Computed properties of Mg3Cd3HfO8 (C2/m)

This crystal was derived from Mg6SnO8 (Fm-3m; itself a constructed crystal) by replacing Sn by Hf, then replacing 50% of the Mg by Cd in an ordered pattern.

We optimised the atoms and lattice with plane-wave r2SCAN, keeping the symmetry. We then ran the hybrid HSE06 on the result. For comparison we relaxed it with PBEsol.

Computing times, on virtual CPUs of a shared AMD EPYC server
Method | k-points | One run
r2SCAN | 5×5×5 | 1.7 min on 1 CPU
PBEsol | 5×5×5 | 46 s on 1 CPU
r2SCAN+D3(BJ) | 5×5×5 | 60 s on 1 CPU
HSE06 | 3×3×3 | 69 s on 1 CPU
DD-RSH-CAM | 3×3×3 | 1.8 min on 1 CPU
One run is the wall time to compute the 15-atom cell from scratch, at fixed geometry with those k-points, plus any analysis of its bands, orbitals and charges, which differs between methods. One run of DD-RSH-CAM leaves out the run for its permittivity.

The crystal is monoclinic (C2/m). Its primitive cell in extended XYZ format, in Å:
15
Lattice="0.048 4.5335 4.5191 4.5116 0.0482 4.5191 4.5596 4.5816 0" pbc="T T T"
O 2.28 2.291 2.347
O 6.839 6.872 6.691
O 2.136 4.487 4.519
O 6.983 4.676 4.519
O 4.41 2.123 4.519
O 4.709 7.041 4.519
O 4.56 4.582 2.081
O 4.56 4.582 6.957
Cd 0.024 2.267 2.26
Cd 4.536 2.315 2.26
Cd 2.28 2.291 0
Mg 2.304 4.558 2.26
Mg 2.256 0.024 2.26
Mg 2.28 2.291 4.519
Hf 0 0 0

Band gap (eV): r2SCAN gives 1.68, HSE06 gives 2.55, PBEsol gives 0.99
Formation energy (eV/atom): r2SCAN gives −2.287, PBEsol gives −2.098
Volume per atom (Å³): r2SCAN gives 12.32, PBEsol gives 12.26
Mean static permittivity: r2SCAN gives 24.4

In r2SCAN the valence edge is mainly O p; the conduction edge is mainly Cd s and O s. The hybrid DD-RSH-CAM in a DFT program disagrees on the band gap, giving 3.96 eV.

At 0 K, r2SCAN finds no imaginary vibration at the zone centre, though the machine-learned potential MACE-MPA-0 finds it unstable, with imaginary vibration at the zone centre (down to 107i cm⁻¹). Its r2SCAN energy of mixing from Mg6HfO8 and Cd6HfO8 in the Fm-3m structure is +71 meV/atom.